Relaxed surfaces of CuCo5Se8 (F-43m)

Miller indices refer to the conventional cell with roughly a = 9.9 Å. A slab's termination, or an adsorbate's site, needn't be the most stable one. Unless it was free, the lattice is the bulk crystal's, which may come from another functional.

A (100) slab with H added as an adsorbate (20 Co, 4 Cu, 1 H and 32 Se atoms, net moment 5.4 μB), relaxed in RPBE with the first 41 atoms held:
57
Lattice="7.135 0 0 0 14.27 0 0 0 24.2304" pbc="T T F"
Cu 0 0 6.285
Se 3.568 2.002 6.957
Se 3.568 5.192 6.994
Se 3.568 9.078 6.994
Se 3.568 12.268 6.957
Se 0 2.118 7.09
Se 0 5.193 7.143
Se 0 9.077 7.143
Se 0 12.152 7.09
Co 1.824 3.63 7.224
Co 5.311 3.63 7.224
Co 1.824 10.64 7.224
Co 5.311 10.64 7.224
Co 3.568 0 8.263
Co 3.568 7.135 8.316
Se 1.593 3.568 9.469
Se 5.542 3.568 9.469
Se 1.593 10.703 9.469
Se 5.542 10.703 9.469
Co 0 1.794 9.597
Co 0 5.341 9.597
Co 0 8.929 9.597
Co 0 12.476 9.597
Se 1.632 0 9.711
Se 5.503 0 9.711
Se 1.632 7.135 9.711
Se 5.503 7.135 9.711
Cu 3.568 3.568 10.865
Cu 3.568 10.703 10.865
Se 0 1.632 12.019
Se 0 5.503 12.019
Se 0 8.767 12.019
Se 0 12.638 12.019
Co 1.794 0 12.134
Co 5.341 0 12.134
Co 1.794 7.135 12.134
Co 5.341 7.135 12.134
Se 3.568 1.593 12.262
Se 3.568 5.542 12.262
Se 3.568 8.728 12.262
Se 3.568 12.677 12.262
Co 0 3.583 13.416
Co 0 10.841 13.549
Cu 0 13.786 14.12
Co 3.568 1.828 14.495
Co 3.568 5.309 14.491
Co 3.568 8.859 14.477
H 0 12.024 14.54
Co 3.568 12.433 14.535
Se 1.992 7.082 14.604
Se 5.143 7.082 14.604
Se 2.032 10.643 14.648
Se 5.103 10.643 14.648
Se 1.97 3.546 14.689
Se 5.165 3.546 14.689
Se 2.105 14.25 14.952
Se 5.03 14.25 14.952

A (100) slab with H added as an adsorbate (20 Co, 4 Cu, 1 H and 32 Se atoms, net moment 8.5 μB), relaxed in RPBE with the first 41 atoms held:
57
Lattice="7.135 0 0 0 14.27 0 0 0 24.2304" pbc="T T F"
Cu 0 0 6.189
Se 1.973 3.584 6.976
Se 5.162 3.584 6.976
Se 1.973 10.686 6.976
Se 5.162 10.686 6.976
Se 2.066 0 7.103
Se 5.069 0 7.103
Se 1.999 7.135 7.135
Se 5.136 7.135 7.135
Co 3.568 1.863 7.212
Co 3.568 5.356 7.234
Co 3.568 8.914 7.234
Co 3.568 12.407 7.212
Co 0 3.576 8.288
Co 0 10.694 8.288
Se 3.568 1.593 9.469
Se 3.568 5.542 9.469
Se 3.568 8.728 9.469
Se 3.568 12.677 9.469
Co 1.794 0 9.597
Co 5.341 0 9.597
Co 1.794 7.135 9.597
Co 5.341 7.135 9.597
Se 0 1.632 9.711
Se 0 5.503 9.711
Se 0 8.767 9.711
Se 0 12.638 9.711
Cu 3.568 3.568 10.865
Cu 3.568 10.703 10.865
Se 1.632 0 12.019
Se 5.503 0 12.019
Se 1.632 7.135 12.019
Se 5.503 7.135 12.019
Co 0 1.794 12.134
Co 0 5.341 12.134
Co 0 8.929 12.134
Co 0 12.476 12.134
Se 1.593 3.568 12.262
Se 5.542 3.568 12.262
Se 1.593 10.703 12.262
Se 5.542 10.703 12.262
Co 3.568 7.131 13.414
Co 3.568 14.267 13.437
Cu 0 14.243 14.05
Co 1.863 3.603 14.527
Co 5.272 3.603 14.527
Co 1.816 10.665 14.501
Co 5.319 10.665 14.501
Se 0 5.162 14.573
Se 0 9.082 14.588
Se 3.568 2.004 14.699
Se 3.568 9.091 14.727
Se 3.568 12.275 14.692
Se 3.568 5.192 14.771
Se 0 2.13 14.938
Se 0 12.107 15.013
H 0 6.612 15.066

A (100) slab (20 Co, 4 Cu and 32 Se atoms, net moment 8.1 μB), relaxed in RPBE with the first 41 atoms held:
56
Lattice="7.135 0 0 0 14.27 0 0 0 24.2304" pbc="T T F"
Cu 0 0 6.189
Se 1.973 3.584 6.976
Se 5.162 3.584 6.976
Se 1.973 10.686 6.976
Se 5.162 10.686 6.976
Se 2.066 0 7.103
Se 5.069 0 7.103
Se 1.999 7.135 7.135
Se 5.136 7.135 7.135
Co 3.568 1.863 7.212
Co 3.568 5.356 7.234
Co 3.568 8.914 7.234
Co 3.568 12.407 7.212
Co 0 3.576 8.288
Co 0 10.694 8.288
Se 3.568 1.593 9.469
Se 3.568 5.542 9.469
Se 3.568 8.728 9.469
Se 3.568 12.677 9.469
Co 1.794 0 9.597
Co 5.341 0 9.597
Co 1.794 7.135 9.597
Co 5.341 7.135 9.597
Se 0 1.632 9.711
Se 0 5.503 9.711
Se 0 8.767 9.711
Se 0 12.638 9.711
Cu 3.568 3.568 10.865
Cu 3.568 10.703 10.865
Se 1.632 0 12.019
Se 5.503 0 12.019
Se 1.632 7.135 12.019
Se 5.503 7.135 12.019
Co 0 1.794 12.134
Co 0 5.341 12.134
Co 0 8.929 12.134
Co 0 12.476 12.134
Se 1.593 3.568 12.262
Se 5.542 3.568 12.262
Se 1.593 10.703 12.262
Se 5.542 10.703 12.262
Co 3.565 0.003 13.44
Co 3.565 7.135 13.421
Cu 0.008 0.005 14.043
Co 1.809 3.601 14.501
Co 5.325 3.598 14.498
Co 1.809 10.674 14.5
Co 5.324 10.677 14.496
Se 0 5.183 14.577
Se 0 9.092 14.58
Se 3.565 1.998 14.675
Se 3.57 5.168 14.721
Se 3.569 9.105 14.717
Se 3.565 12.277 14.668
Se 0.002 2.151 14.995
Se 0.001 12.125 14.986

A (100) slab (20 Co, 4 Cu and 32 Se atoms, net moment 8.3 μB), relaxed in RPBE with the first 41 atoms held:
56
Lattice="7.135 0 0 0 14.27 0 0 0 24.2304" pbc="T T F"
Cu 0 0 6.285
Se 3.568 2.002 6.957
Se 3.568 5.192 6.994
Se 3.568 9.078 6.994
Se 3.568 12.268 6.957
Se 0 2.118 7.09
Se 0 5.193 7.143
Se 0 9.077 7.143
Se 0 12.152 7.09
Co 1.824 3.63 7.224
Co 5.311 3.63 7.224
Co 1.824 10.64 7.224
Co 5.311 10.64 7.224
Co 3.568 0 8.263
Co 3.568 7.135 8.316
Se 1.593 3.568 9.469
Se 5.542 3.568 9.469
Se 1.593 10.703 9.469
Se 5.542 10.703 9.469
Co 0 1.794 9.597
Co 0 5.341 9.597
Co 0 8.929 9.597
Co 0 12.476 9.597
Se 1.632 0 9.711
Se 5.503 0 9.711
Se 1.632 7.135 9.711
Se 5.503 7.135 9.711
Cu 3.568 3.568 10.865
Cu 3.568 10.703 10.865
Se 0 1.632 12.019
Se 0 5.503 12.019
Se 0 8.767 12.019
Se 0 12.638 12.019
Co 1.794 0 12.134
Co 5.341 0 12.134
Co 1.794 7.135 12.134
Co 5.341 7.135 12.134
Se 3.568 1.593 12.262
Se 3.568 5.542 12.262
Se 3.568 8.728 12.262
Se 3.568 12.677 12.262
Co 0 3.582 13.434
Co 0 10.688 13.432
Cu 0 -0.001 13.997
Co 3.568 1.822 14.505
Co 3.568 5.343 14.494
Co 3.568 8.928 14.494
Co 3.568 12.447 14.504
Se 2.009 7.135 14.598
Se 5.126 7.135 14.598
Se 1.982 3.567 14.704
Se 5.153 3.567 14.704
Se 1.982 10.703 14.699
Se 5.153 10.703 14.699
Se 2.091 -0.001 14.987
Se 5.044 -0.001 14.987

A (100) slab with OH added as an adsorbate (20 Co, 4 Cu, 1 H, 1 O and 32 Se atoms, net moment 6.9 μB), relaxed in RPBE with the first 41 atoms held:
58
Lattice="7.135 0 0 0 14.27 0 0 0 24.2304" pbc="T T F"
Cu 0 0 6.285
Se 3.568 2.002 6.957
Se 3.568 5.192 6.994
Se 3.568 9.078 6.994
Se 3.568 12.268 6.957
Se 0 2.118 7.09
Se 0 5.193 7.143
Se 0 9.077 7.143
Se 0 12.152 7.09
Co 1.824 3.63 7.224
Co 5.311 3.63 7.224
Co 1.824 10.64 7.224
Co 5.311 10.64 7.224
Co 3.568 0 8.263
Co 3.568 7.135 8.316
Se 1.593 3.568 9.469
Se 5.542 3.568 9.469
Se 1.593 10.703 9.469
Se 5.542 10.703 9.469
Co 0 1.794 9.597
Co 0 5.341 9.597
Co 0 8.929 9.597
Co 0 12.476 9.597
Se 1.632 0 9.711
Se 5.503 0 9.711
Se 1.632 7.135 9.711
Se 5.503 7.135 9.711
Cu 3.568 3.568 10.865
Cu 3.568 10.703 10.865
Se 0 1.632 12.019
Se 0 5.503 12.019
Se 0 8.767 12.019
Se 0 12.638 12.019
Co 1.794 0 12.134
Co 5.341 0 12.134
Co 1.794 7.135 12.134
Co 5.341 7.135 12.134
Se 3.568 1.593 12.262
Se 3.568 5.542 12.262
Se 3.568 8.728 12.262
Se 3.568 12.677 12.262
Co 7.132 3.572 13.44
Co 7.118 10.687 13.408
Se 5.196 0.099 14.537
Co 3.564 1.808 14.493
Co 3.566 5.335 14.496
Co 3.559 8.889 14.482
Se 1.942 0.086 14.558
Se 1.998 7.101 14.6
Se 5.129 7.103 14.596
Se 1.94 10.604 14.617
Se 5.194 10.589 14.712
Co 3.553 12.387 14.74
Se 1.929 3.525 14.83
Se 5.205 3.518 14.837
Cu 0.012 1.548 15.001
O 3.599 12.602 16.551
H 4.223 11.977 16.963

A (310) slab with CO added as an adsorbate (1 C, 30 Co, 6 Cu, 1 O and 48 Se atoms, net moment 2.9 μB), relaxed in RPBE with the first 45 atoms held:
86
Lattice="10.0904 0 0 0 15.9544 0 0 0 23.8835" pbc="T T F"
Se 1.725 2.705 5.573
Se 1.265 10.06 5.686
Se 3.218 4.484 6.255
Se 8.97 12.299 6.492
Se 8.722 3.991 6.819
Co 1.326 12.169 6.823
Se 3.694 12.166 6.806
Co 0.902 4.429 6.986
Cu 1.912 0.937 7.125
Se 6.38 6.516 7.352
Co 9.812 10.366 7.356
Co 1.744 8.775 7.524
Se 1.49 14.438 7.542
Se 6.218 14.45 7.541
Co 8.78 6.148 7.682
Se 1.007 6.604 7.732
Co 3.868 14.273 7.836
Se 8.497 8.554 8.034
Cu 4.87 4.748 8.115
Co 7.61 12.728 8.287
Se 3.958 0.601 8.375
Co 6.331 0.688 8.444
Se 8.671 0.916 8.437
Co 6.223 8.592 8.487
Se 3.866 8.908 8.453
Se 1.332 11.377 9.048
Se 6.344 2.996 9.084
Co 8.734 3.218 9.122
Se 1.057 3.345 9.148
Se 6.173 10.97 9.139
Co 3.747 11.223 9.087
Cu 10.034 9.466 9.71
Co 2.445 1.64 9.785
Se 3.629 13.443 9.919
Co 1.27 13.664 9.883
Se 8.823 5.477 9.95
Co 1.151 5.618 9.963
Se 3.566 5.647 10.032
Se 8.923 13.648 10.027
Se 6.435 0.138 10.645
Co 8.805 0.038 10.673
Se 1.39 7.839 10.739
Co 3.76 7.939 10.71
Se 6.162 7.997 10.733
Se 1.117 15.935 10.651
Se 8.631 2.314 11.349
Se 3.876 10.283 11.357
Co 6.238 2.35 11.493
Se 3.795 2.463 11.492
Co 6.312 10.3 11.512
Se 8.664 10.489 11.457
Co 7.503 6.334 11.567
Cu 4.99 14.436 11.596
Se 6.106 4.66 12.234
Se 1.097 12.888 12.225
Co 3.684 4.753 12.267
Se 1.308 4.973 12.279
Se 6.387 12.569 12.336
Co 8.764 12.696 12.29
Co 1.119 15.226 12.846
Co 1.275 7.299 12.916
Se 8.826 15.015 12.939
Se 3.604 7.055 12.955
Se 9.001 7.428 12.98
Co 2.536 11.17 13.069
Cu 9.859 3.172 13.262
Se 3.428 15.28 13.254
Co 8.89 9.694 13.555
Se 5.99 1.369 13.743
Co 3.607 1.626 13.658
Se 1.294 1.364 13.905
Co 7.086 3.337 13.908
Cu 8.231 5.487 13.887
Se 1.156 9.469 13.868
Se 6.533 9.577 13.857
Co 4.9 13.673 13.992
Se 3.552 3.824 14.519
Co 6.368 11.787 14.524
Se 8.714 11.78 14.58
Co 7.112 15.454 14.562
Se 3.938 11.73 14.786
Se 8.869 3.801 15.335
Se 5.679 4.126 15.555
Se 6.205 13.811 15.829
C 8.087 0.11 15.883
O 8.707 0.477 16.791

A (310) slab with S added as an adsorbate (30 Co, 6 Cu, 1 S and 48 Se atoms, net moment 0.5 μB), relaxed in RPBE with the first 45 atoms held:
85
Lattice="10.0904 0 0 0 15.9544 0 0 0 23.8835" pbc="T T F"
Se 1.725 2.705 5.573
Se 1.265 10.06 5.686
Se 3.218 4.484 6.255
Se 8.97 12.299 6.492
Se 8.722 3.991 6.819
Co 1.326 12.169 6.823
Se 3.694 12.166 6.806
Co 0.902 4.429 6.986
Cu 1.912 0.937 7.125
Se 6.38 6.516 7.352
Co 9.812 10.366 7.356
Co 1.744 8.775 7.524
Se 1.49 14.438 7.542
Se 6.218 14.45 7.541
Co 8.78 6.148 7.682
Se 1.007 6.604 7.732
Co 3.868 14.273 7.836
Se 8.497 8.554 8.034
Cu 4.87 4.748 8.115
Co 7.61 12.728 8.287
Se 3.958 0.601 8.375
Co 6.331 0.688 8.444
Se 8.671 0.916 8.437
Co 6.223 8.592 8.487
Se 3.866 8.908 8.453
Se 1.332 11.377 9.048
Se 6.344 2.996 9.084
Co 8.734 3.218 9.122
Se 1.057 3.345 9.148
Se 6.173 10.97 9.139
Co 3.747 11.223 9.087
Cu 10.034 9.466 9.71
Co 2.445 1.64 9.785
Se 3.629 13.443 9.919
Co 1.27 13.664 9.883
Se 8.823 5.477 9.95
Co 1.151 5.618 9.963
Se 3.566 5.647 10.032
Se 8.923 13.648 10.027
Se 6.435 0.138 10.645
Co 8.805 0.038 10.673
Se 1.39 7.839 10.739
Co 3.76 7.939 10.71
Se 6.162 7.997 10.733
Se 1.117 15.935 10.651
Se 8.633 2.319 11.342
Se 3.782 2.521 11.417
Se 3.863 10.333 11.423
Se 8.662 10.451 11.417
Co 6.203 2.356 11.463
Co 6.322 10.272 11.529
Co 7.528 6.365 11.574
Cu 5.033 14.367 11.615
Se 1.092 12.847 12.052
Se 6.12 4.686 12.208
Co 8.837 12.651 12.208
Co 3.691 4.791 12.279
Se 1.295 4.982 12.329
Se 6.438 12.587 12.315
Co 1.254 7.332 12.945
Se 3.581 7.093 12.955
Se 9.023 15.052 12.967
Se 8.947 7.401 13.097
Co 1.35 15.011 13.093
Cu 10.047 3.064 13.25
Co 2.526 11.442 13.307
Se 3.674 15.357 13.273
Co 8.832 9.73 13.533
Co 3.822 1.799 13.645
Se 6.127 1.339 13.652
Se 6.491 9.52 13.833
Se 1.094 9.552 13.789
Se 1.498 1.317 14.032
Cu 7.478 5.801 14.021
Co 7.494 13.735 14.043
Co 6.095 3.499 14.37
Co 6.189 11.734 14.522
Co 4.089 13.331 14.462
Se 3.801 3.964 14.55
Se 8.651 11.849 14.648
S 1.945 13.324 14.566
Se 8.4 2.986 15.12
Se 4.007 11.132 15.119
Se 5.997 13.758 15.766
Se 7.104 4.806 16.084

A (310) slab (30 Co, 6 Cu and 48 Se atoms, net moment 0.3 μB), relaxed in RPBE with the first 45 atoms held:
84
Lattice="10.0904 0 0 0 15.9544 0 0 0 23.8835" pbc="T T F"
Se 1.725 2.705 5.573
Se 1.265 10.06 5.686
Se 3.218 4.484 6.255
Se 8.97 12.299 6.492
Se 8.722 3.991 6.819
Co 1.326 12.169 6.823
Se 3.694 12.166 6.806
Co 0.902 4.429 6.986
Cu 1.912 0.937 7.125
Se 6.38 6.516 7.352
Co 9.812 10.366 7.356
Co 1.744 8.775 7.524
Se 1.49 14.438 7.542
Se 6.218 14.45 7.541
Co 8.78 6.148 7.682
Se 1.007 6.604 7.732
Co 3.868 14.273 7.836
Se 8.497 8.554 8.034
Cu 4.87 4.748 8.115
Co 7.61 12.728 8.287
Se 3.958 0.601 8.375
Co 6.331 0.688 8.444
Se 8.671 0.916 8.437
Co 6.223 8.592 8.487
Se 3.866 8.908 8.453
Se 1.332 11.377 9.048
Se 6.344 2.996 9.084
Co 8.734 3.218 9.122
Se 1.057 3.345 9.148
Se 6.173 10.97 9.139
Co 3.747 11.223 9.087
Cu 10.034 9.466 9.71
Co 2.445 1.64 9.785
Se 3.629 13.443 9.919
Co 1.27 13.664 9.883
Se 8.823 5.477 9.95
Co 1.151 5.618 9.963
Se 3.566 5.647 10.032
Se 8.923 13.648 10.027
Se 6.435 0.138 10.645
Co 8.805 0.038 10.673
Se 1.39 7.839 10.739
Co 3.76 7.939 10.71
Se 6.162 7.997 10.733
Se 1.117 15.935 10.651
Se 8.617 2.328 11.343
Se 3.775 2.509 11.432
Se 3.898 10.281 11.363
Se 8.684 10.494 11.435
Co 6.192 2.356 11.458
Co 7.517 6.349 11.566
Co 6.341 10.275 11.553
Cu 4.947 14.464 11.624
Se 6.107 4.674 12.206
Co 8.886 12.692 12.229
Se 1.183 12.922 12.232
Co 3.684 4.777 12.27
Se 1.29 4.972 12.312
Se 6.375 12.628 12.345
Co 1.234 7.284 12.939
Co 1.242 15.272 12.89
Se 3.568 7.08 12.952
Se 8.964 15.092 12.968
Se 8.939 7.383 13.084
Co 2.552 11.166 13.082
Cu 9.98 3.154 13.241
Se 3.52 15.327 13.356
Co 8.777 9.703 13.54
Se 6.081 1.345 13.658
Co 3.782 1.796 13.67
Se 6.453 9.44 13.836
Se 1.075 9.484 13.809
Se 1.41 1.407 14.008
Cu 7.475 5.783 14.011
Co 4.775 13.472 14.009
Co 7.531 13.681 14.066
Co 6.073 3.507 14.384
Se 3.782 3.968 14.555
Co 6.315 11.617 14.561
Se 8.769 11.848 14.654
Se 3.914 11.536 14.875
Se 8.378 3.037 15.131
Se 6.148 13.686 15.843
Se 7.063 4.846 16.092

A (310) slab with H added as an adsorbate (30 Co, 6 Cu, 1 H and 48 Se atoms, net moment 0.5 μB), relaxed in RPBE with the first 45 atoms held:
85
Lattice="10.0904 0 0 0 15.9544 0 0 0 23.8835" pbc="T T F"
Se 1.725 2.705 5.573
Se 1.265 10.06 5.686
Se 3.218 4.484 6.255
Se 8.97 12.299 6.492
Se 8.722 3.991 6.819
Co 1.326 12.169 6.823
Se 3.694 12.166 6.806
Co 0.902 4.429 6.986
Cu 1.912 0.937 7.125
Se 6.38 6.516 7.352
Co 9.812 10.366 7.356
Co 1.744 8.775 7.524
Se 1.49 14.438 7.542
Se 6.218 14.45 7.541
Co 8.78 6.148 7.682
Se 1.007 6.604 7.732
Co 3.868 14.273 7.836
Se 8.497 8.554 8.034
Cu 4.87 4.748 8.115
Co 7.61 12.728 8.287
Se 3.958 0.601 8.375
Co 6.331 0.688 8.444
Se 8.671 0.916 8.437
Co 6.223 8.592 8.487
Se 3.866 8.908 8.453
Se 1.332 11.377 9.048
Se 6.344 2.996 9.084
Co 8.734 3.218 9.122
Se 1.057 3.345 9.148
Se 6.173 10.97 9.139
Co 3.747 11.223 9.087
Cu 10.034 9.466 9.71
Co 2.445 1.64 9.785
Se 3.629 13.443 9.919
Co 1.27 13.664 9.883
Se 8.823 5.477 9.95
Co 1.151 5.618 9.963
Se 3.566 5.647 10.032
Se 8.923 13.648 10.027
Se 6.435 0.138 10.645
Co 8.805 0.038 10.673
Se 1.39 7.839 10.739
Co 3.76 7.939 10.71
Se 6.162 7.997 10.733
Se 1.117 15.935 10.651
Se 8.611 2.326 11.31
Co 6.21 2.365 11.421
Se 3.79 2.504 11.431
Se 3.9 10.278 11.365
Se 8.688 10.472 11.463
Co 7.508 6.331 11.596
Co 6.34 10.276 11.564
Cu 4.944 14.48 11.625
Se 6.074 4.671 12.186
Co 8.9 12.693 12.231
Se 1.2 12.939 12.244
Co 3.66 4.751 12.293
Se 1.261 4.951 12.291
Se 6.394 12.651 12.353
Se 3.554 7.072 12.944
Co 1.22 7.266 12.931
Co 1.278 15.304 12.908
Se 9.003 15.074 12.951
Co 2.535 11.145 13.078
Se 8.941 7.296 13.161
Cu 9.872 3.135 13.254
Se 3.58 15.419 13.37
Co 8.784 9.653 13.565
Se 6.143 1.615 13.701
Co 3.764 1.901 13.7
Se 1.08 9.454 13.82
Se 6.453 9.473 13.851
Se 1.398 1.44 14.013
Co 4.834 13.571 14.032
Cu 7.766 5.425 14.089
Co 7.575 13.689 14.078
Co 5.751 3.778 14.43
Se 3.484 3.997 14.6
Co 6.306 11.66 14.565
Se 8.762 11.814 14.658
Se 3.902 11.643 14.845
Se 8.158 3.152 14.966
H 5.151 6.61 15.408
Se 6.146 5.628 15.929
Se 6.208 13.724 15.862

A (310) slab with H added as an adsorbate (30 Co, 6 Cu, 1 H and 48 Se atoms, net moment 0.4 μB), relaxed in RPBE with the first 45 atoms held:
85
Lattice="10.0904 0 0 0 15.9544 0 0 0 23.8835" pbc="T T F"
Se 1.725 2.705 5.573
Se 1.265 10.06 5.686
Se 3.218 4.484 6.255
Se 8.97 12.299 6.492
Se 8.722 3.991 6.819
Co 1.326 12.169 6.823
Se 3.694 12.166 6.806
Co 0.902 4.429 6.986
Cu 1.912 0.937 7.125
Se 6.38 6.516 7.352
Co 9.812 10.366 7.356
Co 1.744 8.775 7.524
Se 1.49 14.438 7.542
Se 6.218 14.45 7.541
Co 8.78 6.148 7.682
Se 1.007 6.604 7.732
Co 3.868 14.273 7.836
Se 8.497 8.554 8.034
Cu 4.87 4.748 8.115
Co 7.61 12.728 8.287
Se 3.958 0.601 8.375
Co 6.331 0.688 8.444
Se 8.671 0.916 8.437
Co 6.223 8.592 8.487
Se 3.866 8.908 8.453
Se 1.332 11.377 9.048
Se 6.344 2.996 9.084
Co 8.734 3.218 9.122
Se 1.057 3.345 9.148
Se 6.173 10.97 9.139
Co 3.747 11.223 9.087
Cu 10.034 9.466 9.71
Co 2.445 1.64 9.785
Se 3.629 13.443 9.919
Co 1.27 13.664 9.883
Se 8.823 5.477 9.95
Co 1.151 5.618 9.963
Se 3.566 5.647 10.032
Se 8.923 13.648 10.027
Se 6.435 0.138 10.645
Co 8.805 0.038 10.673
Se 1.39 7.839 10.739
Co 3.76 7.939 10.71
Se 6.162 7.997 10.733
Se 1.117 15.935 10.651
Se 8.619 2.326 11.344
Se 3.778 2.51 11.431
Se 3.899 10.28 11.366
Se 8.679 10.496 11.422
Co 6.193 2.356 11.463
Co 7.517 6.353 11.566
Co 6.343 10.27 11.554
Cu 4.959 14.457 11.62
Se 6.107 4.679 12.203
Co 8.879 12.686 12.233
Se 1.175 12.919 12.231
Co 3.684 4.781 12.269
Se 1.29 4.969 12.311
Se 6.374 12.639 12.349
Co 1.234 7.28 12.937
Co 1.253 15.265 12.89
Se 3.569 7.082 12.953
Se 8.979 15.076 12.977
Se 8.935 7.39 13.087
Co 2.549 11.163 13.082
Cu 9.989 3.143 13.24
Se 3.532 15.327 13.35
Co 8.807 9.722 13.524
Se 6.088 1.333 13.652
Co 3.798 1.795 13.673
Se 1.086 9.477 13.804
Se 6.473 9.514 13.837
Se 1.422 1.4 14.009
Cu 7.466 5.791 14.013
Co 4.812 13.493 14.02
Co 7.567 13.653 14.098
Co 6.07 3.493 14.368
Se 3.783 3.966 14.548
Se 8.714 11.773 14.738
Co 6.283 11.631 14.793
Se 3.846 11.616 14.899
Se 8.376 3.028 15.121
Se 6.162 13.814 15.864
Se 7.049 4.829 16.081
H 6.336 10.96 16.104

A (310) slab (30 Co, 6 Cu and 48 Se atoms), relaxed in RPBE with the first 45 atoms held:
84
Lattice="10.0904 0 0 0 15.9544 0 0 0 23.8835" pbc="T T F"
Se 1.725 2.705 5.573
Se 1.265 10.06 5.686
Se 3.218 4.484 6.255
Se 8.97 12.299 6.492
Se 8.722 3.991 6.819
Co 1.326 12.169 6.823
Se 3.694 12.166 6.806
Co 0.902 4.429 6.986
Cu 1.912 0.937 7.125
Se 6.38 6.516 7.352
Co 9.812 10.366 7.356
Co 1.744 8.775 7.524
Se 1.49 14.438 7.542
Se 6.218 14.45 7.541
Co 8.78 6.148 7.682
Se 1.007 6.604 7.732
Co 3.868 14.273 7.836
Se 8.497 8.554 8.034
Cu 4.87 4.748 8.115
Co 7.61 12.728 8.287
Se 3.958 0.601 8.375
Co 6.331 0.688 8.444
Se 8.671 0.916 8.437
Co 6.223 8.592 8.487
Se 3.866 8.908 8.453
Se 1.332 11.377 9.048
Se 6.344 2.996 9.084
Co 8.734 3.218 9.122
Se 1.057 3.345 9.148
Se 6.173 10.97 9.139
Co 3.747 11.223 9.087
Cu 10.034 9.466 9.71
Co 2.445 1.64 9.785
Se 3.629 13.443 9.919
Co 1.27 13.664 9.883
Se 8.823 5.477 9.95
Co 1.151 5.618 9.963
Se 3.566 5.647 10.032
Se 8.923 13.648 10.027
Se 6.435 0.138 10.645
Co 8.805 0.038 10.673
Se 1.39 7.839 10.739
Co 3.76 7.939 10.71
Se 6.162 7.997 10.733
Se 1.117 15.935 10.651
Se 8.613 2.325 11.344
Se 3.773 2.509 11.441
Se 3.897 10.282 11.361
Co 6.191 2.351 11.461
Se 8.691 10.477 11.478
Co 7.516 6.335 11.596
Co 6.34 10.273 11.556
Cu 4.938 14.461 11.648
Se 6.097 4.658 12.2
Co 8.913 12.705 12.221
Se 1.205 12.932 12.231
Co 3.679 4.792 12.276
Se 1.293 4.992 12.301
Se 6.393 12.626 12.322
Co 1.23 7.297 12.937
Co 1.252 15.277 12.901
Se 3.566 7.093 12.956
Se 8.968 15.102 12.973
Se 8.948 7.353 13.138
Co 2.56 11.162 13.099
Cu 9.99 3.164 13.213
Se 3.528 15.298 13.413
Se 6.069 1.31 13.644
Co 8.71 9.704 13.616
Co 3.797 1.792 13.698
Se 6.409 9.359 13.807
Se 1.062 9.485 13.821
Se 1.399 1.419 14.032
Cu 7.763 5.475 13.982
Co 4.799 13.401 14.009
Co 7.534 13.663 14.067
Co 5.971 3.459 14.358
Se 3.715 3.963 14.538
Co 6.393 11.527 14.515
Se 8.878 11.895 14.579
Se 3.973 11.448 14.871
Se 8.318 3.204 15.093
Se 6.18 13.586 15.851
Se 6.775 4.881 16.06

A (211) slab (30 Co, 6 Cu and 48 Se atoms, net moment 7.9 μB), relaxed in r2SCAN with the first 35 atoms held:
84
Lattice="7.0449 0 0 0 17.2565 0 0 0 26.3422" pbc="T T F"
Cu 0 0 11.137
Se 0 2.37 11.137
Co 0 6.456 11.137
Se 0 10.594 11.137
Co 0 12.942 11.137
Co 3.522 15.105 11.152
Se 3.522 2.221 11.318
Co 1.749 3.6 12.147
Co 5.296 3.6 12.147
Se 1.605 7.973 12.064
Se 5.44 7.973 12.064
Se 1.935 16.466 12.255
Se 5.11 16.466 12.255
Se 0 4.962 12.97
Co 3.522 0.704 13.171
Se 3.522 4.841 13.171
Co 3.522 7.19 13.171
Co 0 9.352 13.186
Cu 3.522 11.504 13.171
Se 3.522 13.874 13.171
Se 0 13.725 13.352
Se 1.918 2.221 14.098
Se 5.127 2.221 14.098
Co 1.774 15.105 14.181
Co 5.271 15.105 14.181
Se 1.587 10.714 14.288
Se 5.458 10.714 14.288
Se 3.522 16.466 15.004
Co 0 1.438 15.205
Co 3.522 3.6 15.219
Cu 0 5.752 15.205
Se 0 8.122 15.205
Co 0 12.208 15.205
Se 0 16.346 15.205
Se 3.522 7.973 15.386
Se 0 14.381 6.764
Se 3.522 13.789 7.219
Co 3.522 9.496 7.352
Cu 0 12.249 7.624
Se 1.605 2.182 8.14
Se 5.44 2.182 8.14
Se 1.829 10.878 8.193
Se 5.216 10.878 8.193
Co 1.769 15.096 8.184
Co 5.276 15.096 8.184
Se 0 16.512 8.863
Co 3.522 1.553 9.071
Se 3.522 8.041 9.129
Co 3.522 12.271 9.144
Se 3.522 16.474 9.069
Co 0 3.432 9.168
Se 0 7.976 9.272
Cu 3.522 5.791 9.453
Co 1.751 9.367 10.121
Co 5.294 9.367 10.121
Se 1.911 13.699 10.121
Se 5.134 13.699 10.121
Se 1.538 4.937 10.168
Se 5.507 4.937 10.168
Se 3.522 10.733 10.94
Co 3.522 12.163 15.912
Se 1.652 13.631 16.102
Se 5.393 13.631 16.102
Se 1.952 5.064 16.216
Se 5.093 5.064 16.216
Co 1.746 9.313 16.255
Co 5.298 9.313 16.255
Se 0 10.704 17.086
Co 3.522 6.492 17.23
Se 0 2.352 17.334
Cu 3.522 17.027 17.335
Se 3.522 2.255 17.352
Se 3.522 10.442 17.416
Co 0 14.865 17.361
Co 0 0.059 17.455
Co 0 6.284 17.859
Co 1.799 3.709 18.115
Co 5.246 3.709 18.115
Se 1.786 7.833 18.137
Se 5.259 7.833 18.137
Se 1.654 16.188 18.53
Se 5.39 16.188 18.53
Se 3.522 4.962 19.132
Se 0 4.542 19.445
